Relaxed structures from a DFT study of an adatom of Pt on free-standing monolayer arsenene (buckled honeycomb)

They can include metastable forms and reference structures, such as a clean host or a free molecule. Learned potentials proposed many of the starting structures, and made any amorphous part.

A slab (As72Pt, charge +2), relaxed in r2SCAN+rVV10:
73
Lattice="21.371 0 0 -10.6855 18.5078 0 0 0 17" pbc="T T F"
As 10.692 18.283 6.952
As -1.827 3.27 7.26
As 1.836 3.27 7.271
As 0.004 6.351 7.627
As -3.569 6.229 7.712
As 3.574 6.228 7.727
As -8.804 15.356 7.739
As 8.811 15.354 7.733
As 5.394 3.038 7.789
As 15.98 3.039 7.768
As 7.128 6.174 7.828
As 10.685 6.16 7.849
As 14.245 6.176 7.812
As 10.687 12.327 7.831
As 8.915 3.059 7.925
As 12.456 3.059 7.915
As -5.327 9.286 7.92
As -1.785 9.333 7.935
As 1.79 9.332 7.94
As 5.331 9.284 7.932
As 8.893 9.263 7.87
As 12.48 9.264 7.864
As -6.945 18.403 7.9
As 6.951 18.403 7.883
As -7.088 12.329 7.96
As 7.092 12.328 7.962
As 3.551 18.458 8.048
As -3.539 12.368 8.095
As 0.002 12.384 8.136
As 3.543 12.366 8.096
As -5.274 15.408 8.063
As 5.277 15.406 8.053
As -3.55 18.459 8.064
As 0 18.471 8.08
As -1.769 15.426 8.193
As 1.77 15.425 8.188
As 1.575 1.082 8.348
As 19.8 1.083 8.339
As 0 4.087 8.729
As 10.687 16.594 8.793
As 17.902 4.079 8.941
As 3.471 4.079 8.959
As -1.773 7.172 9.135
As 1.773 7.172 9.143
As 7.094 4.132 9.223
As 14.283 4.132 9.205
As 5.33 7.164 9.208
As 8.905 7.194 9.225
As 12.472 7.194 9.217
As 16.045 7.162 9.192
As 10.688 10.291 9.236
As 8.943 13.389 9.23
As 12.432 13.387 9.231
As 5.314 1.103 9.338
As 16.06 1.104 9.317
As 10.689 4.141 9.278
As 7.145 10.257 9.314
As 14.231 10.255 9.306
As -7.193 16.416 9.301
As 7.196 16.419 9.289
As 8.903 1.079 9.404
As 12.475 1.08 9.394
As -3.573 10.256 9.379
As 0.001 10.251 9.391
As 3.575 10.258 9.387
As -5.374 13.353 9.433
As 5.378 13.356 9.431
As -1.788 13.358 9.548
As 1.792 13.36 9.546
As -3.584 16.471 9.529
As 3.589 16.474 9.518
As 0.003 16.491 9.564
Pt -0.003 1.497 10.048

A slab (As72Pt, charge +2), relaxed in r2SCAN+rVV10:
73
Lattice="21.371 0 0 -10.6855 18.5078 0 0 0 17" pbc="T T F"
As 18.023 0.103 6.908
As 5.11 15.231 7.614
As 3.292 18.377 7.609
As 0.189 0.138 7.807
As -1.552 3.147 7.793
As 16.091 3.276 7.759
As 9.116 15.363 7.782
As 12.482 3.107 7.992
As 7.169 12.321 7.995
As 1.926 3.145 8.136
As 3.518 12.295 8.126
As 1.624 15.319 8.083
As -0.049 18.467 8.142
As 8.933 3.081 8.208
As -3.481 6.209 8.214
As 0.061 6.225 8.247
As 7.172 6.179 8.231
As 10.732 6.186 8.161
As 14.321 6.205 8.159
As 5.372 9.256 8.189
As 8.958 9.264 8.161
As 12.531 9.278 8.249
As 10.77 12.365 8.176
As -8.813 15.45 8.244
As 16.136 0.867 8.284
As 5.415 3.095 8.287
As 3.624 6.197 8.27
As 1.788 9.253 8.311
As 7.052 16.605 8.295
As -7.024 18.505 8.273
As -3.542 18.49 8.343
As -5.283 9.264 8.373
As -1.771 9.251 8.402
As -0.043 12.293 8.361
As -7.072 12.367 8.388
As -5.326 15.409 8.43
As -1.83 15.386 8.377
As -3.558 12.327 8.474
Pt 19.381 0.888 8.723
As 3.574 16.443 9.118
As 12.573 1.006 9.3
As 17.956 3.882 9.258
As 5.387 13.443 9.3
As 10.571 16.672 9.282
As 14.339 4.022 9.357
As 8.884 13.469 9.371
As 1.755 1.075 9.467
As 0.04 4.037 9.452
As 10.781 4.101 9.501
As 7.171 10.346 9.496
As 8.978 1.053 9.625
As 3.62 4.135 9.638
As 7.206 4.139 9.634
As 16.072 7.112 9.647
As 5.416 7.234 9.621
As 8.971 7.221 9.568
As 12.511 7.169 9.564
As 3.629 10.304 9.598
As 10.697 10.309 9.571
As 1.825 13.367 9.584
As 0.039 16.461 9.596
As 5.376 1.068 9.705
As -1.734 7.121 9.693
As 1.844 7.181 9.677
As 14.249 10.264 9.725
As 12.429 13.421 9.672
As -7.151 16.505 9.723
As -3.542 10.243 9.825
As 0.044 10.252 9.758
As -5.347 13.371 9.842
As -1.749 13.363 9.807
As -3.548 16.477 9.786
As 6.884 18.366 10.092

A slab (As72Pt, charge +2, net moment 2 μB), relaxed in r2SCAN+rVV10:
73
Lattice="21.371 0 0 -10.6855 18.5078 0 0 0 17" pbc="T T F"
As 1.94 3.179 7.069
As 19.431 3.179 7.071
As 10.685 18.327 7.071
As 5.422 3.051 7.722
As 15.949 3.05 7.724
As -3.57 6.259 7.723
As 3.57 6.259 7.723
As -8.833 15.375 7.724
As 8.833 15.376 7.725
As 7.136 6.179 7.83
As 14.235 6.179 7.832
As 0 6.398 7.766
As 10.686 12.327 7.833
As -6.928 18.398 7.766
As 6.928 18.398 7.769
As 8.926 3.059 7.947
As 12.445 3.059 7.949
As 10.686 6.16 7.881
As -5.329 9.289 7.95
As 5.329 9.289 7.948
As 8.895 9.263 7.882
As 12.477 9.263 7.883
As -1.765 9.33 8.022
As 1.765 9.33 8.021
As -7.089 12.336 7.95
As 7.089 12.337 7.95
As -5.271 15.403 8.021
As 5.272 15.403 8.024
As -3.506 18.46 8.02
As 3.507 18.46 8.023
As -3.53 12.359 8.117
As 3.531 12.359 8.117
As 0 18.475 8.115
As 0 12.366 8.201
As -1.759 15.413 8.2
As 1.76 15.414 8.201
As 1.641 1.112 8.386
As 19.73 1.112 8.388
As 0 3.954 8.386
As 3.453 4.052 8.847
As 17.919 4.053 8.848
As 10.686 16.581 8.849
As 5.32 1.083 9.229
As 16.052 1.084 9.233
As 7.082 4.128 9.212
As 14.289 4.128 9.214
As -1.814 7.153 9.231
As 1.815 7.153 9.23
As 5.333 7.157 9.213
As 8.898 7.196 9.244
As 12.473 7.196 9.245
As 16.038 7.157 9.215
As 10.685 10.292 9.246
As 8.937 13.399 9.215
As 12.435 13.4 9.215
As -7.181 16.449 9.23
As 7.181 16.448 9.233
As 10.685 4.142 9.314
As 7.147 10.271 9.315
As 14.224 10.271 9.316
As 8.892 1.068 9.419
As 12.479 1.068 9.421
As -3.587 10.255 9.422
As 3.588 10.255 9.421
As -5.381 13.362 9.421
As 5.381 13.362 9.422
As 0 10.247 9.493
As -3.594 16.473 9.492
As 3.594 16.473 9.495
As -1.8 13.358 9.583
As 1.801 13.358 9.583
As 0 16.477 9.582
Pt 0.001 2.06 9.931

A slab (As72Pt, charge +2), relaxed in r2SCAN+rVV10:
73
Lattice="21.371 0 0 -10.6855 18.5078 0 0 0 17" pbc="T T F"
As -8.601 15.211 6.948
As 21.218 0.046 7.248
As 3.636 0.018 7.357
As -5.16 15.373 7.392
As -7.037 12.198 7.47
As 10.591 12.333 7.457
As 7.169 0.025 7.596
As 5.342 3.123 7.714
As 12.469 9.228 7.736
As -3.465 12.271 7.729
As -1.639 15.387 7.692
As 8.637 15.51 7.706
As 1.699 3.249 7.757
As 8.839 9.28 7.776
As 6.998 12.386 7.813
As 10.731 0.059 7.934
As 8.933 3.113 7.868
As 7.102 6.181 7.875
As 10.675 6.192 7.906
As -5.296 9.188 7.892
As 3.534 6.193 7.979
As -1.747 9.232 8.042
As 5.292 9.229 7.997
As 0.074 12.323 8.019
As 4.825 15.417 8.041
As 14.254 6.149 8.086
As -0.023 6.212 8.089
As 17.787 6.163 8.147
As 1.792 9.264 8.105
As 3.511 12.246 8.143
As 10.937 16.297 8.131
As 12.482 3.114 8.175
As 2.049 15.333 8.17
As 19.556 3.107 8.259
As 14.186 0.048 8.451
As 15.983 3.033 8.459
As 1.684 0.931 8.597
As 12.516 13.404 8.623
As -7.101 16.372 8.57
As 17.673 0.194 8.662
As 5.302 0.964 8.934
As -5.354 13.391 8.867
As -3.531 16.453 8.93
As 10.68 10.392 9.007
As 8.936 13.408 8.992
As 14.235 10.337 9.079
As 8.801 1.01 9.172
As 3.569 4.026 9.191
As 7.088 4.083 9.193
As 8.879 7.264 9.227
As 7.131 10.344 9.23
As -1.81 13.416 9.187
As -0.028 16.472 9.215
As 5.369 7.153 9.341
As 12.409 7.295 9.285
As -3.581 10.339 9.272
As 0.098 4.139 9.431
As 10.598 4.187 9.361
As 16.001 7.268 9.443
As 5.351 13.437 9.374
As -1.785 7.226 9.494
As 1.801 7.184 9.45
As 3.604 10.203 9.515
As -0.002 10.301 9.452
As 1.791 13.301 9.543
As 12.267 1.085 9.585
As 14.154 4.218 9.639
Pt 10.212 18.186 9.645
As 17.826 4.199 9.662
As 3.564 16.489 9.816
As 8.187 16.833 9.813
As 15.818 1.069 10.003
As 19.315 1.424 10.052

A slab (As72Pt), relaxed in r2SCAN+rVV10:
73
Lattice="21.371 0 0 -10.6855 18.5078 0 0 0 17" pbc="T T F"
As 7.116 0.01 6.994
As 14.255 12.304 7.021
As -5.331 15.414 7.005
As -1.737 15.396 7.028
As 8.889 3.101 7.052
As 10.67 6.18 7.084
As -5.32 9.212 7.105
As 12.451 9.259 7.069
As -3.525 12.299 7.05
As 0 18.505 7.06
As 3.535 0.02 7.178
As 5.287 3.112 7.191
As 12.49 3.085 7.167
As 14.261 6.149 7.183
As 7.085 6.19 7.171
As 8.872 9.278 7.16
As 0.04 12.304 7.203
As 10.647 12.381 7.174
As -8.861 15.398 7.173
As 1.849 15.41 7.243
As -1.74 9.186 7.276
As 1.783 9.221 7.349
As 5.325 9.262 7.287
As 3.585 12.351 7.333
As 7.096 12.368 7.333
As 3.546 18.501 7.339
As 17.83 6.127 7.393
As 3.526 6.167 7.373
As 16.063 3.058 7.533
As 5.41 15.483 7.543
As 8.834 15.492 7.491
As 1.716 3.096 7.589
As -0.01 6.074 7.578
As -0.022 0.053 7.783
As 17.793 0.11 7.948
As 19.59 2.994 7.985
As 8.877 1.02 8.387
As 14.255 10.277 8.418
As -5.327 13.352 8.37
As -3.539 16.448 8.351
As 5.397 0.993 8.461
As 12.354 1.032 8.54
As 7.144 4.1 8.489
As 10.652 4.121 8.45
As 8.914 7.197 8.494
As 12.438 7.219 8.463
As -3.583 10.294 8.495
As 10.7 10.284 8.484
As 12.54 13.309 8.474
As -1.799 13.376 8.452
As -7.041 16.423 8.472
As -0.031 16.463 8.457
As 14.157 4.161 8.647
As 5.375 7.199 8.644
As 15.981 7.243 8.581
As 7.142 10.264 8.625
As 1.75 13.37 8.634
As 3.641 4.117 8.745
As -0.015 10.301 8.65
As 3.568 10.283 8.691
As 8.923 13.33 8.686
As 10.806 16.268 8.731
As 1.985 0.985 8.846
As -1.824 7.233 8.792
As 1.806 7.221 8.804
As 5.336 13.341 8.774
As 3.493 16.469 8.752
As 15.764 1.042 8.947
As 17.708 4.242 8.978
As 0.077 4.145 9.137
As 7.157 16.42 9.071
As 18.964 1.346 9.76
Pt 9.931 18.26 10.006

A slab (As72Pt), relaxed in r2SCAN+rVV10:
73
Lattice="21.371 0 0 -10.6855 18.5078 0 0 0 17" pbc="T T F"
As 0.079 0.042 7.052
As 17.727 0.039 7.062
As 8.9 15.336 7.071
As -1.782 3.223 7.349
As 1.797 3.132 7.417
As 16.012 3.131 7.422
As 7.092 12.304 7.429
As 10.716 12.304 7.427
As -8.79 15.357 7.353
As 5.23 15.359 7.358
As -7.076 18.501 7.417
As 3.513 18.501 7.424
As 5.356 3.094 7.547
As 8.904 3.083 7.602
As 12.453 3.094 7.55
As -3.571 6.21 7.579
As 0.007 6.211 7.578
As 3.559 6.19 7.602
As 7.12 6.173 7.602
As 10.687 6.173 7.602
As 14.249 6.189 7.603
As 5.325 9.249 7.605
As 8.904 9.241 7.552
As 12.483 9.249 7.604
As -7.095 12.314 7.58
As 3.532 12.315 7.582
As -5.305 15.412 7.577
As 1.743 15.412 7.581
As -3.547 18.498 7.602
As -0.015 18.498 7.604
As -5.337 9.26 7.663
As -1.782 9.268 7.679
As 1.774 9.261 7.663
As -3.552 12.334 7.678
As -0.011 12.334 7.679
As -1.781 15.416 7.662
As 19.591 0.898 8.435
As 7.242 16.523 8.465
As 10.569 16.523 8.451
As 1.711 0.989 8.648
As 16.096 0.991 8.656
As 8.905 13.446 8.663
As -0.008 4.079 8.82
As 17.816 4.08 8.822
As 5.368 13.394 8.828
As 12.441 13.394 8.825
As -7.158 16.465 8.82
As 3.596 16.464 8.825
As 5.303 1.024 8.896
As 12.504 1.025 8.9
As 3.537 4.083 8.895
As 14.271 4.084 8.898
As 7.137 10.319 8.903
As 10.671 10.319 8.901
As 8.903 1.034 8.982
As 7.113 4.108 8.96
As 10.695 4.109 8.961
As -1.782 7.172 8.988
As 1.78 7.185 8.999
As 5.345 7.197 8.983
As 8.904 7.21 8.962
As 12.462 7.197 8.982
As 16.028 7.185 8.999
As 3.573 10.292 9.001
As 14.235 10.292 9
As -5.366 13.382 8.988
As 1.803 13.382 8.99
As -3.575 16.459 8.998
As 0.012 16.459 9
As -3.568 10.281 9.055
As 0.004 10.281 9.055
As -1.782 13.374 9.054
Pt 8.917 17.507 9.948

A slab (As72Pt), relaxed in r2SCAN+rVV10:
73
Lattice="21.371 0 0 -10.6855 18.5078 0 0 0 17" pbc="T T F"
As 0.161 0.093 7.104
As 5.384 3.111 7.272
As 1.745 3.302 7.266
As -6.958 18.372 7.271
As 8.964 3.084 7.543
As 7.151 6.226 7.542
As 3.583 6.28 7.464
As -3.46 18.475 7.469
As -0.076 6.149 7.711
As 10.711 6.187 7.72
As 1.752 9.284 7.698
As 5.356 9.313 7.717
As -5.402 15.373 7.719
As -1.774 15.388 7.704
As 0.053 18.494 7.719
As 12.505 3.068 7.83
As -1.804 9.239 7.797
As 16.007 9.246 7.835
As 8.907 9.301 7.833
As -3.59 12.332 7.801
As -0.008 12.338 7.796
As 17.779 6.147 7.89
As 14.253 6.151 7.866
As 12.451 9.274 7.869
As 14.211 12.329 7.897
As 3.567 12.371 7.889
As 1.808 15.417 7.89
As 7.111 12.358 8.036
As 3.568 18.491 8.033
As 19.51 2.921 8.137
As 16.043 3.031 8.08
As 10.644 12.383 8.086
As 12.282 15.439 8.144
As 5.37 15.442 8.194
As 1.968 1.141 8.378
As 8.834 15.401 8.413
As 7.067 18.462 8.41
As 5.376 1.056 8.66
As 3.599 4.135 8.657
As 7.077 4.09 8.784
As 8.879 1.043 8.938
As 5.339 7.173 8.935
As 0.157 4.064 9.033
As 1.812 7.159 8.96
As -3.582 16.503 8.967
As -7.092 16.618 9.04
As 10.628 4.11 9.054
As 8.87 7.153 9.055
As 3.539 10.23 9.122
As -0.002 10.263 9.137
As -1.8 13.379 9.141
As -0.059 16.463 9.125
As 12.376 1.031 9.228
As -1.765 7.191 9.186
As 12.435 7.182 9.183
As 16.013 7.213 9.236
As 7.078 10.207 9.229
As -3.569 10.281 9.18
As 14.251 10.264 9.24
As 1.734 13.343 9.23
As -5.342 13.388 9.193
As 14.193 4.132 9.292
As 10.672 10.229 9.296
Pt 10.533 18.424 9.339
As 17.805 4.189 9.391
As 5.279 13.292 9.412
As 12.527 13.329 9.4
As 3.463 16.439 9.412
As 15.873 1.044 9.554
As 8.837 13.229 9.559
As 7.02 16.395 9.767
As 19.287 1.168 9.892
As 10.651 16.125 9.896

A slab (As72Pt, charge +1, net moment 1 μB), relaxed in r2SCAN+rVV10:
73
Lattice="21.371 0 0 -10.6855 18.5078 0 0 0 17" pbc="T T F"
As 8.896 3.084 7.232
As 12.465 3.078 7.245
As 10.672 6.175 7.219
As 14.251 6.172 7.238
As -5.328 9.263 7.245
As 12.462 9.259 7.222
As -7.1 12.319 7.221
As -5.301 15.401 7.24
As -3.534 18.496 7.235
As 5.318 3.09 7.305
As -3.554 6.207 7.338
As 7.098 6.178 7.29
As 8.882 9.266 7.286
As -3.524 12.325 7.271
As 10.668 12.351 7.292
As -8.836 15.378 7.255
As -1.748 15.402 7.281
As -7.055 18.466 7.267
As 0.003 18.49 7.262
As 16.043 3.078 7.38
As 3.542 6.181 7.416
As -1.744 9.239 7.373
As 1.783 9.239 7.439
As 5.33 9.262 7.381
As 0.032 12.323 7.379
As 3.575 12.344 7.439
As 7.105 12.35 7.408
As 1.814 15.403 7.383
As -10.619 18.474 7.435
As 3.538 18.485 7.35
As 1.742 3.122 7.485
As -0.003 6.122 7.529
As 5.382 15.448 7.527
As 8.86 15.439 7.474
As 17.843 0.024 7.685
As 19.576 3.051 7.692
As 5.388 1.007 8.642
As 8.907 1.038 8.619
As 7.134 4.108 8.642
As 10.674 4.125 8.599
As 8.911 7.193 8.633
As 12.452 7.203 8.593
As 15.988 7.234 8.644
As 10.695 10.273 8.633
As 14.242 10.278 8.605
As -5.334 13.349 8.616
As 12.508 13.334 8.628
As -7.08 16.42 8.635
As -3.543 16.451 8.626
As 1.917 1.02 8.746
As 12.421 1.05 8.659
As 14.199 4.143 8.651
As 5.365 7.198 8.738
As -3.58 10.287 8.666
As 7.138 10.266 8.735
As -1.789 13.371 8.688
As 10.77 16.348 8.733
As -0.011 16.465 8.681
As 15.883 1.063 8.812
As 3.601 4.12 8.776
As 17.703 4.239 8.809
As -1.828 7.221 8.797
As 1.794 7.204 8.846
As -0.009 10.292 8.785
As 3.573 10.276 8.798
As 8.924 13.332 8.764
As 1.772 13.371 8.789
As 5.348 13.352 8.843
As 3.524 16.481 8.805
As 0.021 4.111 8.984
As 7.142 16.431 8.976
As 19.093 1.314 9.369
Pt 21.074 0.198 9.781

A slab (As72Pt, charge +1, net moment 1 μB), relaxed in r2SCAN+rVV10:
73
Lattice="21.371 0 0 -10.6855 18.5078 0 0 0 17" pbc="T T F"
As 10.684 18.41 6.916
As -1.803 3.271 7.526
As 1.802 3.271 7.526
As -8.797 15.327 7.66
As 8.796 15.327 7.664
As -6.972 18.432 7.692
As 6.971 18.432 7.694
As 5.377 3.087 7.855
As 15.993 3.087 7.855
As -3.568 6.221 7.929
As 3.567 6.221 7.93
As 0 6.29 7.875
As 10.685 12.305 7.877
As 8.915 3.073 8.008
As 12.456 3.073 8.008
As 7.125 6.18 7.987
As 10.685 6.165 8.006
As 14.245 6.18 7.986
As 8.894 9.247 8.001
As 12.476 9.247 8
As -7.091 12.313 7.988
As 7.091 12.314 7.991
As -5.274 15.386 7.977
As 5.274 15.386 7.98
As -3.533 18.48 8.009
As 3.532 18.481 8.01
As -5.329 9.267 8.063
As -1.781 9.297 8.094
As 1.781 9.297 8.095
As 5.328 9.267 8.065
As -3.54 12.337 8.127
As 3.54 12.337 8.129
As -1.763 15.412 8.148
As 1.763 15.412 8.149
As 0 18.484 8.094
As 0 12.35 8.181
As 1.614 0.996 8.476
As 19.757 0.997 8.478
As 10.686 16.615 8.677
As -0.001 4.084 9.001
As 3.505 4.062 9.144
As 17.866 4.063 9.144
As -7.18 16.456 9.144
As 7.18 16.457 9.148
As 5.28 1.04 9.242
As 16.09 1.04 9.244
As 8.934 13.415 9.225
As 12.437 13.415 9.222
As 7.091 4.102 9.327
As 14.28 4.102 9.327
As 10.686 10.306 9.338
As 8.885 1.045 9.419
As 12.485 1.045 9.419
As 10.685 4.115 9.388
As -1.778 7.167 9.35
As 1.777 7.167 9.351
As 5.337 7.168 9.377
As 8.903 7.193 9.379
As 12.467 7.193 9.378
As 16.033 7.168 9.376
As 7.143 10.284 9.405
As 14.228 10.284 9.403
As -5.376 13.378 9.416
As 5.375 13.378 9.419
As -3.593 16.465 9.438
As 3.593 16.465 9.439
As -3.575 10.273 9.487
As -0.001 10.266 9.512
As 3.574 10.273 9.489
As -1.794 13.37 9.544
As 1.793 13.371 9.545
As 0 16.468 9.525
Pt 0.001 0.232 10.084

A slab (As72Pt, charge +1, net moment 1 μB), relaxed in HSE06:
73
Lattice="21.3954 0 0 -10.6977 18.5289 0 0 0 17" pbc="T T F"
As 8.904 3.084 7.213
As 12.48 3.08 7.218
As 10.686 6.185 7.194
As 14.272 6.184 7.225
As 12.481 9.277 7.223
As 5.325 3.089 7.298
As -3.554 6.215 7.342
As 7.106 6.188 7.269
As -5.33 9.277 7.272
As 8.893 9.283 7.273
As -7.105 12.341 7.266
As -3.533 12.342 7.321
As 10.687 12.373 7.307
As -8.833 15.398 7.309
As -5.31 15.417 7.295
As -1.758 15.417 7.313
As -7.055 18.478 7.303
As -3.543 18.511 7.254
As 0 18.507 7.258
As 3.541 18.501 7.332
As 16.062 3.081 7.35
As 3.544 6.191 7.403
As -1.751 9.255 7.401
As 1.781 9.256 7.449
As 5.332 9.275 7.375
As 0.024 12.338 7.408
As 3.574 12.359 7.445
As 7.111 12.365 7.404
As 1.808 15.418 7.39
As -10.646 18.498 7.449
As 1.747 3.128 7.461
As -0.004 6.143 7.521
As 5.378 15.462 7.514
As 8.865 15.452 7.465
As 17.858 0.021 7.651
As 19.608 3.055 7.653
As 8.923 1.045 8.609
As 12.441 1.055 8.634
As 7.147 4.117 8.617
As 10.689 4.13 8.565
As 14.217 4.144 8.619
As 8.924 7.2 8.603
As 12.465 7.206 8.572
As 16.005 7.227 8.645
As 10.706 10.281 8.626
As 14.254 10.28 8.622
As 1.905 1.029 8.729
As 5.401 1.019 8.656
As 5.375 7.202 8.718
As -3.584 10.293 8.699
As 7.148 10.274 8.72
As 12.516 13.344 8.666
As -5.341 13.362 8.665
As -1.788 13.387 8.723
As -7.085 16.445 8.688
As 10.759 16.367 8.735
As -3.543 16.476 8.658
As -0.007 16.489 8.687
As 15.902 1.068 8.781
As 3.604 4.124 8.754
As 17.724 4.222 8.786
As -1.828 7.222 8.801
As 1.801 7.208 8.837
As -0.006 10.299 8.803
As 3.581 10.287 8.797
As 8.928 13.347 8.759
As 1.777 13.387 8.797
As 5.355 13.368 8.833
As 3.529 16.502 8.79
As 0.021 4.117 8.95
As 7.142 16.452 8.948
As 19.131 1.307 9.303
Pt 21.095 0.18 9.806

A slab (As72Pt), relaxed in HSE06:
73
Lattice="21.3954 0 0 -10.6977 18.5289 0 0 0 17" pbc="T T F"
As -3.581 6.21 7.016
As 0.002 6.201 6.995
As 3.576 6.18 6.966
As 7.145 6.171 7.015
As -1.791 9.325 7.029
As 1.788 9.326 6.997
As 5.356 9.282 7.022
As 8.921 3.062 7.129
As 12.494 3.066 7.129
As 10.708 6.175 7.051
As 14.27 6.176 7.051
As -5.363 9.315 7.083
As 8.936 9.301 7.128
As 5.35 3.043 7.155
As -1.776 3.147 7.183
As 1.788 3.068 7.163
As 16.073 3.053 7.165
As 12.48 9.3 7.151
As -3.595 12.432 7.238
As -0.002 12.416 7.161
As 3.597 12.432 7.197
As 0.006 18.526 7.239
As 7.131 12.363 7.296
As -1.804 15.472 7.301
As 1.813 15.47 7.286
As -3.579 18.515 7.327
As 3.586 18.51 7.298
As -7.147 12.403 7.355
As 10.703 12.414 7.491
As -5.43 15.494 7.534
As 5.442 15.487 7.5
As 7.162 18.459 7.479
As -7.152 18.483 7.559
As -10.666 18.48 7.806
As 9.017 15.4 7.916
As 12.406 15.504 7.95
As 1.802 7.243 8.323
As 5.338 7.205 8.346
As 3.573 4.196 8.427
As 7.139 4.157 8.444
As -1.779 7.243 8.355
As 8.912 7.191 8.408
As 12.49 7.188 8.43
As 16.053 7.23 8.399
As 0.01 10.291 8.415
As 3.571 10.279 8.412
As 10.706 4.141 8.452
As 14.274 4.145 8.46
As 0.029 4.219 8.465
As 17.821 4.223 8.47
As 7.091 10.216 8.493
As 14.287 10.247 8.546
As -3.557 10.287 8.463
As 8.939 1.071 8.591
As 12.477 1.068 8.581
As 10.702 10.212 8.603
As -1.765 13.376 8.601
As 1.779 13.37 8.581
As 0.011 16.491 8.636
As 5.402 1.109 8.7
As 16.022 1.079 8.664
As 19.517 1.236 8.734
As -5.33 13.342 8.745
As 5.339 13.329 8.7
As 3.545 16.492 8.726
As 1.86 1.242 8.826
As -3.525 16.496 8.751
As 8.809 13.171 8.9
As 12.55 13.247 8.931
As 7.119 16.522 9.031
As -7.054 16.532 9.093
As 10.674 15.782 9.723
Pt 10.112 18.012 10.034

A slab (As72Pt, charge -1, net moment 1 μB), relaxed in r2SCAN+rVV10:
73
Lattice="21.371 0 0 -10.6855 18.5078 0 0 0 17" pbc="T T F"
As 8.922 3.079 7.141
As 7.131 6.184 7.139
As 10.697 6.176 7.139
As 16.021 9.25 7.131
As 7.119 0.001 7.221
As 10.708 -0.001 7.195
As 5.332 3.074 7.236
As 12.514 3.066 7.244
As 14.268 6.139 7.194
As 3.564 6.159 7.21
As -1.763 9.225 7.156
As 1.79 9.251 7.176
As 5.357 9.273 7.191
As 12.451 9.287 7.203
As -3.577 12.368 7.166
As 0.026 12.352 7.183
As -1.777 15.429 7.188
As 17.822 6.121 7.271
As 8.915 9.304 7.251
As 3.615 12.398 7.332
As 14.214 12.373 7.291
As 1.86 15.435 7.334
As -0.013 6.072 7.367
As -5.431 15.456 7.388
As 1.768 3.092 7.5
As 7.132 12.379 7.496
As -7.117 18.481 7.507
As 3.6 18.494 7.489
As 16.093 3.012 7.56
As 10.657 12.432 7.582
As 0.119 0.07 7.694
As 5.484 15.503 7.77
As 19.614 2.914 7.934
As 12.326 15.528 7.968
As 17.854 0.045 8.186
As 8.974 15.442 8.211
As 8.922 1.037 8.535
As 7.157 4.131 8.512
As 10.683 4.126 8.517
As 5.358 7.204 8.528
As 8.915 7.186 8.519
As 12.471 7.197 8.519
As 16.026 7.229 8.541
As -3.559 10.279 8.486
As -0.001 10.281 8.526
As -1.776 13.36 8.534
As -1.799 7.231 8.615
As 1.806 7.221 8.588
As 3.563 10.26 8.573
As 14.277 10.258 8.551
As -5.318 13.328 8.634
As 1.751 13.346 8.644
As -3.523 16.459 8.603
As -0.014 16.461 8.579
As 12.394 1.037 8.652
As 5.443 1.065 8.67
As 3.645 4.179 8.664
As 14.212 4.159 8.673
As 7.095 10.213 8.655
As 10.709 10.224 8.685
As 1.928 1.109 8.948
As 17.771 4.258 8.894
As 5.311 13.302 8.888
As 12.575 13.258 8.919
As 3.492 16.458 8.885
As 0.097 4.181 8.965
As -7.012 16.499 8.985
As 15.824 1.07 9.081
As 8.834 13.167 9.097
As 7.071 16.427 9.46
As 19.121 1.4 9.832
Pt 10.058 18.144 9.83
As 10.772 15.853 9.869

A slab (As72Pt, charge -1, net moment 1 μB), relaxed in r2SCAN+rVV10:
73
Lattice="21.371 0 0 -10.6855 18.5078 0 0 0 17" pbc="T T F"
As -1.781 3.328 6.886
As -3.649 6.326 7.061
As 0.088 6.326 7.06
As -1.78 9.418 7.309
As 1.84 3.003 7.377
As 15.97 3.003 7.379
As 3.611 6.166 7.415
As 14.199 6.167 7.417
As -0.029 0.192 7.547
As 17.84 0.192 7.548
As 1.869 9.395 7.487
As 15.941 9.395 7.488
As 5.354 3.036 7.651
As 8.906 3.035 7.747
As 12.457 3.036 7.653
As 7.149 6.146 7.719
As 10.661 6.146 7.72
As -3.608 12.456 7.714
As 0.047 12.456 7.715
As 5.385 9.244 7.811
As 12.425 9.245 7.812
As -1.78 15.473 7.878
As -7.176 18.441 7.883
As 3.616 18.441 7.886
As -3.584 18.486 7.861
As 0.024 18.486 7.863
As 3.684 12.417 7.992
As 14.127 12.417 7.991
As -5.443 15.453 7.995
As 1.884 15.453 7.997
As 8.905 9.25 8.073
As -0.053 4.254 8.38
As 17.863 4.254 8.381
As -1.78 7.219 8.429
As 7.181 12.232 8.448
As 10.628 12.233 8.448
As 5.557 15.459 8.379
As 12.255 15.459 8.376
As 1.743 7.223 8.648
As 19.591 1.582 8.669
As 16.067 7.224 8.65
As 3.479 4.149 8.82
As 14.332 4.15 8.822
As -3.541 10.259 8.833
As -0.019 10.258 8.833
As 8.906 14.885 8.881
Pt 8.906 17.622 8.95
As 1.67 1.149 9.016
As 16.142 1.149 9.018
As 5.253 7.095 8.991
As 12.557 7.096 8.993
As 7.091 4.081 9.062
As 10.719 4.081 9.063
As 3.523 10.223 9.115
As 14.287 10.224 9.115
As -1.78 13.349 9.127
As 8.905 1.034 9.188
As 5.296 1.076 9.154
As 12.514 1.076 9.156
As 8.905 7.065 9.196
As -5.331 13.337 9.262
As 1.77 13.337 9.264
As -3.574 16.465 9.275
As 0.013 16.465 9.276
As -7.148 16.526 9.449
As 7.01 10.021 9.48
As 10.799 10.022 9.48
As 3.588 16.526 9.451
As 5.293 13.332 9.637
As 12.517 13.333 9.635
As 8.904 12.771 10.114
As 7.222 16.185 10.074
As 10.591 16.185 10.073
